Relaxed structures from a DFT study of a free-standing (101) film of 8 cation layers cut from polar orthorhombic (Pca21) Hf0.5Zr0.5O2; polar axis c, Hf and Zr in alternate planes, 1×2 cell, with 1 × (F⁻ added on the positive face and O replaced by F on the negative face) per 74 Å² cell

They can include metastable forms, forms that only their symmetry keeps from distorting, and reference structures, such as a clean host or a free molecule. Many lattices were held, and may come from another functional. Learned potentials proposed many of the starting structures, and made any amorphous part.

A film (2 F, 16 Hf, 63 O and 16 Zr atoms), relaxed in r2SCAN+rVV10:
97
Lattice="5.0387 0 0 0 14.6084 0 0 0 30.3" pbc="T T F"
F 0.737 0.337 6.977
O 4.505 3.115 8.586
O 4.634 10.178 8.554
O 2.423 5.751 8.72
O 2.163 9.334 8.726
O 2.43 13 8.713
Hf 1.322 0.14 8.791
O 2.084 2.126 8.802
Zr 1.103 4.031 9.033
Hf 1.398 7.481 9.025
O 5.031 5.988 9.147
Zr 1.071 11.362 9.062
O 0.014 13.172 9.194
Zr 3.634 2.197 10.188
Zr 3.677 9.5 10.203
O 0.232 0.984 10.368
O 2.656 0.202 10.508
O 0.298 8.32 10.517
O 2.455 3.959 10.597
Hf 3.662 5.628 10.571
O 2.68 7.494 10.572
O 2.452 11.21 10.567
Hf 3.598 12.97 10.551
O 4.968 11.206 10.945
O 4.995 3.952 10.956
Zr 1.291 0.342 12.186
O 2.73 2.091 12.239
O 4.687 6.45 12.224
O 4.667 13.77 12.2
Zr 1.305 7.628 12.321
O 2.745 9.378 12.268
O 2.319 5.637 12.4
O 2.292 12.924 12.354
Hf 1.399 3.716 12.484
Hf 1.395 11 12.486
O 0.295 2.027 13.031
O 0.32 9.333 13.1
O 2.299 0.235 14.045
O 0.311 11.903 14.041
Zr 3.682 13.058 14.007
O 0.329 4.594 14.054
Zr 3.702 5.747 14.051
O 2.349 7.531 14.112
Hf 3.669 1.843 14.234
O 2.703 3.729 14.207
O 2.694 11.026 14.203
Hf 3.679 9.15 14.272
O 4.71 0.11 14.844
O 4.773 7.407 14.859
O 4.677 2.72 15.881
Zr 1.325 3.849 15.878
O 2.706 5.678 15.908
O 4.703 9.99 15.892
Zr 1.317 11.158 15.88
O 2.674 12.97 15.855
O 2.314 1.827 15.999
O 2.349 9.122 16.027
Hf 1.343 7.283 16.139
Hf 1.323 14.573 16.054
O 0.307 5.517 16.708
O 0.284 12.834 16.721
O 2.379 11.067 17.629
O 0.274 0.813 17.67
Zr 3.65 1.984 17.673
O 2.371 3.776 17.665
Zr 3.707 9.288 17.7
O 0.371 8.124 17.776
O 2.669 14.549 17.818
Hf 3.711 5.375 17.896
O 2.744 7.265 17.908
Hf 3.642 12.662 17.888
O 4.742 10.918 18.504
O 4.727 3.627 18.575
Zr 1.244 0.031 19.427
O 2.569 1.875 19.498
O 2.32 5.321 19.644
O 4.764 6.176 19.563
Zr 1.449 7.396 19.607
O 2.645 9.307 19.564
O 2.174 12.646 19.594
O 4.568 13.502 19.601
Hf 1.238 3.509 19.919
Hf 1.211 10.821 19.916
O 0.17 1.705 20.347
O 0.323 8.872 20.493
O 2.152 0.016 21.214
Zr 3.672 5.393 21.185
O 2.842 7.336 21.314
O 4.812 11.263 21.271
Zr 3.527 12.891 21.324
Hf 3.537 1.492 21.37
O 0.338 4.462 21.44
O 2.842 3.436 21.541
Hf 3.686 9.415 21.505
O 2.393 10.994 21.643
O 4.317 14.438 22.293
F 4.092 8.978 23.323

A film (2 F, 16 Hf, 63 O and 16 Zr atoms), relaxed in r2SCAN+rVV10:
97
Lattice="5.0387 0 0 0 14.6084 0 0 0 30.3" pbc="T T F"
F 0.627 7.768 7.007
O 2.179 13.17 7.928
O 4.638 2.94 8.489
Zr 1.324 11.423 8.623
O 2.162 2.058 8.676
O 2.45 5.732 8.671
O 2.208 9.455 8.668
O 4.566 10.713 8.72
Hf 1.355 7.496 8.768
Hf 1.418 0.166 8.864
Zr 1.092 4.091 9.027
O 0.052 5.92 9.198
O 0.156 13.241 9.386
Zr 3.7 2.2 10.113
Zr 3.654 9.586 10.197
O 0.257 8.395 10.307
O 2.704 0.059 10.374
O 0.319 1.051 10.445
O 2.274 11.44 10.406
O 2.477 3.916 10.524
Hf 3.607 5.691 10.518
O 2.674 7.544 10.479
Hf 3.796 12.881 10.744
O 4.984 3.918 10.901
O 4.706 11.191 11.351
O 2.701 9.462 12.15
Zr 1.366 0.34 12.202
O 2.763 2.022 12.172
O 4.677 6.51 12.159
Zr 1.312 7.666 12.161
O 2.307 5.625 12.311
O 4.69 13.83 12.3
Hf 1.408 3.691 12.429
O 2.335 12.935 12.411
Hf 1.36 11.044 12.47
O 0.346 2.013 13.063
O 0.337 9.295 13.076
O 0.333 4.599 13.976
Zr 3.702 5.763 13.974
O 2.343 7.548 13.986
O 2.307 0.232 14.07
O 2.715 3.715 14.13
O 0.338 11.918 14.087
Zr 3.691 13.035 14.085
Hf 3.696 1.837 14.231
Hf 3.682 9.147 14.213
O 2.691 11.003 14.206
O 4.695 0.117 14.902
O 4.734 7.395 14.855
Zr 1.342 3.852 15.819
O 2.698 5.68 15.827
O 4.678 2.741 15.859
O 4.7 9.962 15.857
Zr 1.313 11.125 15.882
O 2.669 12.947 15.883
O 2.318 1.835 15.981
O 2.35 9.093 15.99
Hf 1.332 7.275 16.078
Hf 1.328 14.573 16.069
O 0.315 5.498 16.668
O 0.283 12.828 16.726
O 2.387 3.786 17.609
O 2.379 11.035 17.629
O 0.287 0.832 17.67
Zr 3.651 1.993 17.657
O 0.376 8.098 17.738
Zr 3.71 9.256 17.662
O 2.681 14.548 17.812
Hf 3.724 5.371 17.856
O 2.745 7.242 17.866
Hf 3.642 12.641 17.889
O 4.751 10.891 18.47
O 4.727 3.624 18.57
Zr 1.248 0.027 19.417
O 2.573 1.88 19.483
O 4.767 6.164 19.532
O 2.658 9.277 19.534
O 2.325 5.305 19.615
Zr 1.456 7.375 19.57
O 2.179 12.635 19.579
O 4.575 13.492 19.587
Hf 1.234 3.506 19.914
Hf 1.225 10.797 19.881
O 0.177 1.699 20.347
O 0.335 8.854 20.46
O 2.16 0.007 21.198
Zr 3.674 5.385 21.158
O 4.821 11.248 21.234
O 2.848 7.319 21.289
Zr 3.536 12.875 21.307
Hf 3.54 1.484 21.359
O 0.346 4.464 21.432
O 2.848 3.428 21.531
Hf 3.697 9.396 21.473
O 2.402 10.971 21.612
O 4.32 14.423 22.278
F 4.103 8.965 23.293

A film (2 F, 16 Hf, 63 O and 16 Zr atoms), relaxed in r2SCAN+rVV10:
97
Lattice="5.0387 0 0 0 14.6084 0 0 0 29.6" pbc="T T F"
O 1.826 13.159 6.998
F 4.372 0.696 7.43
O 1.946 2.123 7.919
O 4.404 3.343 7.855
O 2.158 9.397 7.883
Zr 1.245 11.498 7.945
Hf 1.185 0.182 8.034
O 2.405 5.763 8.027
O 4.52 10.675 7.966
Zr 1.091 4.094 8.324
Hf 1.42 7.547 8.31
O 5.025 6.106 8.421
O 0.294 13.157 8.945
Zr 3.624 2.116 9.25
Zr 3.649 9.646 9.53
O 2.636 0.032 9.569
O 0.291 8.493 9.728
O 2.312 11.418 9.682
O 0.295 1.129 9.794
O 2.505 3.864 9.824
Hf 3.657 5.618 9.823
O 2.687 7.552 9.836
Hf 3.751 12.949 10.113
O 0.014 4.049 10.229
O 4.683 11.186 10.661
Zr 1.362 0.356 11.444
O 2.787 1.979 11.424
O 4.68 6.531 11.456
O 2.695 9.466 11.481
O 2.337 5.619 11.604
Zr 1.302 7.665 11.574
Hf 1.444 3.67 11.715
O 2.306 12.928 11.717
O 4.643 13.882 11.659
Hf 1.338 11.046 11.787
O 0.376 2.023 12.39
O 0.347 9.313 12.445
O 0.37 4.618 13.277
Zr 3.726 5.744 13.282
O 2.364 7.537 13.331
O 2.285 0.224 13.364
O 2.745 3.701 13.416
O 0.324 11.925 13.398
Zr 3.671 13.044 13.414
Hf 3.701 1.816 13.51
O 2.678 11.011 13.526
Hf 3.677 9.16 13.555
O 4.763 7.391 14.146
O 4.666 0.118 14.249
Zr 1.348 3.838 15.108
O 2.715 5.666 15.133
O 4.679 2.742 15.156
O 4.689 9.971 15.185
Zr 1.305 11.134 15.204
O 2.653 12.948 15.205
O 2.32 1.834 15.273
O 2.346 9.091 15.311
Hf 1.341 7.257 15.401
Hf 1.322 14.582 15.373
O 0.323 5.488 15.975
O 0.274 12.829 16.04
O 2.383 3.778 16.912
O 2.373 11.033 16.946
O 0.294 0.841 16.984
Zr 3.65 1.99 16.952
O 0.373 8.091 17.047
Zr 3.707 9.253 16.987
O 2.681 14.551 17.12
Hf 3.727 5.358 17.161
O 2.743 7.232 17.178
Hf 3.637 12.642 17.207
O 4.746 10.891 17.788
O 4.723 3.618 17.879
Zr 1.25 0.03 18.729
O 2.58 1.878 18.791
O 4.769 6.158 18.838
O 2.653 9.272 18.848
O 2.329 5.297 18.92
Zr 1.454 7.366 18.883
O 2.176 12.636 18.893
O 4.573 13.495 18.9
Hf 1.236 3.501 19.216
Hf 1.223 10.795 19.195
O 0.185 1.698 19.665
O 0.33 8.85 19.767
O 2.162 0.006 20.51
Zr 3.676 5.376 20.465
O 4.82 11.245 20.548
O 2.846 7.312 20.596
Zr 3.536 12.875 20.621
Hf 3.542 1.483 20.668
O 0.351 4.463 20.735
O 2.851 3.425 20.843
Hf 3.696 9.392 20.785
O 2.401 10.967 20.923
O 4.322 14.42 21.589
F 4.102 8.954 22.602
